Relaxed point defects in BaHfN2 (Pna21)

Each is one defect in a periodic cell, named by the atoms that it adds and removes. Nearby atoms may have rearranged, and its site needn't be the most stable one. Unless it was free, the lattice is the bulk crystal's, which may come from another functional.

One N vacancy (Ba16Hf16N31, net moment 1 μB), relaxed in r2SCAN:
63
Lattice="-6.385 -8.1983 6.0452 0 -16.3965 12.0903 0 0 12.0903" pbc="T T T"
Ba -0.513 -0.999 2.966
N -0.249 -4.75 5.067
N -0.853 -1.438 5.726
Ba -2.721 -5.108 6.007
N -2.953 -8.854 8.083
N -2.347 -5.548 8.741
Ba -3.705 -11.313 9.001
Ba -0.508 -9.234 9.03
Ba -0.423 -0.97 9.021
Hf -3.552 -7.178 9.107
Hf -0.372 -5.148 9.132
N -0.111 -12.82 10.944
N -3.4 -7.568 11.102
N -0.252 -4.752 11.13
N -4.057 -10.876 11.766
N -0.848 -1.42 11.781
N -0.864 -9.704 11.896
Ba -2.625 -13.232 11.993
Ba -5.864 -15.375 12.071
Hf -6.037 -11.275 12.141
Ba -2.735 -5.083 12.054
Hf -2.857 -9.25 12.159
N -6.171 -11.669 14.142
N -3.034 -8.856 14.149
N -3.005 -17.082 14.157
N -5.552 -14.991 14.834
N -2.334 -13.762 14.816
N -2.351 -5.54 14.778
Ba -3.754 -19.526 15.104
Hf -0.364 -13.357 15.072
Ba -3.688 -11.327 15.067
Ba -0.538 -9.051 15.081
Hf -3.592 -7.154 15.145
Hf -3.568 -15.389 15.175
Hf -0.372 -5.125 15.158
N -0.213 -12.889 17.042
N -3.428 -15.767 17.177
N -3.506 -7.542 17.153
N -4.045 -10.872 17.817
N -0.871 -9.569 17.756
N -4.05 -19.078 17.938
Ba -2.677 -13.268 18.04
Ba -5.967 -23.533 18.054
Ba -5.905 -15.424 18.086
Hf -6.018 -19.508 18.229
Hf -2.824 -17.427 18.223
Hf -6.034 -11.262 18.184
Hf -2.858 -9.213 18.166
N -2.903 -17.02 20.217
N -6.176 -11.638 20.184
N -5.55 -23.174 20.847
N -5.525 -14.944 20.834
N -2.358 -13.699 20.814
Hf -0.36 -13.3 21.089
Ba -3.559 -19.472 21.153
Hf -3.536 -15.339 21.215
N -3.383 -15.704 23.223
N -4.03 -19.024 23.798
Ba -5.914 -23.595 24.065
Hf -6.025 -19.406 24.122
Hf -2.828 -17.411 24.234
N -6.181 -19.825 26.1
N -5.542 -23.136 26.773
